Relaxed surfaces of AlFe8 (R-3)

Miller indices refer to the conventional cell with roughly a = 7.0 Å, c = 7.5 Å. A slab's termination, or an adsorbate's site, needn't be the most stable one. Unless it was free, the lattice is the bulk crystal's, which may come from another functional.

A (10-11) slab (2 Al and 16 Fe atoms, net moment 42.9 μB), relaxed in r2SCAN with the first 9 atoms held:
18
Lattice="4.7654 0 0 -0.4116 4.7476 0 0 0 23.0692" pbc="T T F"
Fe 2.008 0.743 5.947
Al 3.931 4.357 6.351
Fe 1.427 3.198 6.872
Fe 3.557 2.025 7.355
Fe 0.927 1.008 7.966
Fe 2.645 4.628 8.504
Fe 0.063 3.52 8.926
Fe 2.211 2.411 9.495
Fe 4.383 1.364 10.023
Fe 1.724 0.216 10.534
Al 3.516 3.846 11.08
Fe 0.975 2.745 11.615
Fe 3.089 1.572 12.145
Fe 0.506 0.536 12.638
Fe 2.177 4.158 13.293
Fe 4.405 3.022 13.696
Fe 1.86 1.848 14.177
Fe 4.184 0.756 14.659

A (10-11) slab with H added as an adsorbate (4 Al, 32 Fe and 1 H atoms, net moment 86.1 μB), relaxed in r2SCAN with the first 18 atoms held:
37
Lattice="4.3538 4.7476 0 -5.1771 4.7476 0 0 0 23.0692" pbc="T T F"
Fe -3.169 5.49 5.947
Fe 1.596 5.49 5.947
Al -0.835 4.357 6.351
Al 3.931 4.357 6.351
Fe -3.339 3.198 6.872
Fe 1.427 3.198 6.872
Fe -1.209 2.025 7.355
Fe -1.62 6.772 7.355
Fe -4.25 5.755 7.966
Fe 0.516 5.755 7.966
Fe -2.121 4.628 8.504
Fe 2.645 4.628 8.504
Fe 0.063 3.52 8.926
Fe -0.349 8.268 8.926
Fe -2.555 2.411 9.495
Fe 2.211 2.411 9.495
Fe -0.383 1.364 10.023
Fe -0.794 6.112 10.023
Fe -3.446 4.963 10.535
Fe 1.312 4.962 10.537
Al -1.24 3.844 11.083
Al 3.519 3.842 11.076
Fe 0.979 2.745 11.619
Fe 0.567 7.489 11.618
Fe -1.672 1.575 12.15
Fe -2.093 6.321 12.161
Fe -4.66 5.28 12.631
Fe 0.091 5.276 12.649
Fe -2.577 4.143 13.288
Fe 2.209 4.165 13.284
Fe -0.336 3.011 13.726
Fe -0.77 7.778 13.707
Fe -3.299 6.626 14.231
Fe 1.429 6.583 14.175
Fe -0.565 0.735 14.67
Fe -1.035 5.52 14.654
H 0.402 2.181 15.198

A (10-11) slab with H added as an adsorbate (4 Al, 32 Fe and 1 H atoms, net moment 85.8 μB), relaxed in r2SCAN with the first 18 atoms held:
37
Lattice="4.3538 4.7476 0 -5.1771 4.7476 0 0 0 23.0692" pbc="T T F"
Fe -3.169 5.49 5.947
Fe 1.596 5.49 5.947
Al -0.835 4.357 6.351
Al 3.931 4.357 6.351
Fe -3.339 3.198 6.872
Fe 1.427 3.198 6.872
Fe -1.209 2.025 7.355
Fe -1.62 6.772 7.355
Fe -4.25 5.755 7.966
Fe 0.516 5.755 7.966
Fe -2.121 4.628 8.504
Fe 2.645 4.628 8.504
Fe 0.063 3.52 8.926
Fe -0.349 8.268 8.926
Fe -2.555 2.411 9.495
Fe 2.211 2.411 9.495
Fe -0.383 1.364 10.023
Fe -0.794 6.112 10.023
Fe -3.452 4.962 10.539
Fe 1.317 4.961 10.534
Al -1.251 3.845 11.083
Al 3.524 3.845 11.082
Fe 0.97 2.741 11.622
Fe 0.573 7.494 11.614
Fe -1.668 1.565 12.146
Fe -2.094 6.317 12.144
Fe -4.661 5.276 12.646
Fe 0.106 5.29 12.623
Fe -2.59 4.141 13.307
Fe 2.178 4.155 13.292
Fe -0.356 3.01 13.724
Fe -0.775 7.753 13.684
Fe -3.338 6.621 14.181
Fe 1.435 6.565 14.191
Fe -0.974 5.501 14.648
Fe -0.575 0.707 14.661
H -1.658 3.695 14.751

A (10-11) slab with H added as an adsorbate (4 Al, 32 Fe and 1 H atoms, net moment 85.7 μB), relaxed in r2SCAN with the first 18 atoms held:
37
Lattice="4.3538 4.7476 0 -5.1771 4.7476 0 0 0 23.0692" pbc="T T F"
Fe -0.586 0.762 5.91
Fe -0.998 5.509 5.91
Fe -3.316 6.605 6.397
Fe 1.45 6.605 6.397
Fe -0.36 3.028 6.876
Fe -0.771 7.775 6.876
Fe -2.586 4.166 7.286
Fe 2.18 4.166 7.286
Fe -4.671 5.289 7.929
Fe 0.094 5.289 7.929
Fe -1.675 1.588 8.436
Fe -2.087 6.335 8.436
Fe 0.981 2.74 8.96
Fe 0.569 7.487 8.96
Al -1.235 3.85 9.491
Al 3.531 3.85 9.491
Fe -3.45 4.96 10.023
Fe 1.315 4.96 10.023
Fe -0.387 1.373 10.533
Fe -0.796 6.114 10.542
Fe -2.55 2.412 11.082
Fe -2.952 7.161 11.089
Fe -0.351 8.252 11.644
Fe 0.081 3.507 11.652
Fe -2.099 4.642 12.061
Fe 2.658 4.648 12.067
Fe -4.255 5.748 12.567
Fe 0.508 5.746 12.599
Fe -1.195 2.025 13.223
Fe -1.625 6.774 13.252
Fe -3.35 3.194 13.665
Fe 1.434 3.204 13.75
Al -0.835 4.355 14.225
Al 3.956 4.397 14.218
Fe -3.211 5.445 14.605
Fe 1.599 5.518 14.618
H -2.54 7.081 14.751

A (10-11) slab with N added as an adsorbate (4 Al, 32 Fe and 1 N atoms, net moment 85.4 μB), relaxed in r2SCAN with the first 18 atoms held:
37
Lattice="4.3538 4.7476 0 -5.1771 4.7476 0 0 0 23.0692" pbc="T T F"
Fe -3.169 5.49 5.947
Fe 1.596 5.49 5.947
Al -0.835 4.357 6.351
Al 3.931 4.357 6.351
Fe -3.339 3.198 6.872
Fe 1.427 3.198 6.872
Fe -1.209 2.025 7.355
Fe -1.62 6.772 7.355
Fe -4.25 5.755 7.966
Fe 0.516 5.755 7.966
Fe -2.121 4.628 8.504
Fe 2.645 4.628 8.504
Fe 0.063 3.52 8.926
Fe -0.349 8.268 8.926
Fe -2.555 2.411 9.495
Fe 2.211 2.411 9.495
Fe -0.383 1.364 10.023
Fe -0.794 6.112 10.023
Fe -3.441 4.966 10.528
Fe 1.311 4.964 10.528
Al 3.501 3.831 11.07
Al -1.253 3.854 11.099
Fe 0.98 2.749 11.609
Fe 0.562 7.498 11.614
Fe -1.686 1.578 12.138
Fe -2.076 6.33 12.181
Fe 0.468 0.562 12.525
Fe 0.113 5.286 12.633
Fe 2.183 4.126 13.289
Fe -2.577 4.153 13.344
Fe -0.352 3.044 13.693
Fe -0.736 7.854 13.717
Fe -3.35 6.553 14.205
Fe 1.457 6.582 14.184
N -4.144 4.746 14.345
Fe -0.964 5.555 14.634
Fe -0.662 0.783 14.651

A (10-11) slab (4 Al and 32 Fe atoms, net moment 86 μB), relaxed in r2SCAN with the first 18 atoms held:
36
Lattice="4.3538 4.7476 0 -5.1771 4.7476 0 0 0 23.0692" pbc="T T F"
Fe -3.169 5.49 5.947
Fe 1.596 5.49 5.947
Al -0.835 4.357 6.351
Al 3.931 4.357 6.351
Fe -3.339 3.198 6.872
Fe 1.427 3.198 6.872
Fe -1.209 2.025 7.355
Fe -1.62 6.772 7.355
Fe -4.25 5.755 7.966
Fe 0.516 5.755 7.966
Fe -2.121 4.628 8.504
Fe 2.645 4.628 8.504
Fe 0.063 3.52 8.926
Fe -0.349 8.268 8.926
Fe -2.555 2.411 9.495
Fe 2.211 2.411 9.495
Fe -0.383 1.364 10.023
Fe -0.794 6.112 10.023
Fe -3.45 4.965 10.534
Fe 1.312 4.965 10.533
Al -1.248 3.847 11.08
Al 3.514 3.848 11.079
Fe 0.976 2.746 11.616
Fe 0.564 7.495 11.617
Fe -1.676 1.574 12.147
Fe -2.086 6.323 12.147
Fe -4.67 5.285 12.638
Fe 0.096 5.285 12.638
Fe -2.586 4.164 13.294
Fe 2.176 4.157 13.298
Fe -0.361 3.022 13.698
Fe -0.766 7.777 13.698
Fe -3.322 6.588 14.176
Fe 1.453 6.604 14.18
Fe -0.581 0.756 14.663
Fe -0.986 5.515 14.658
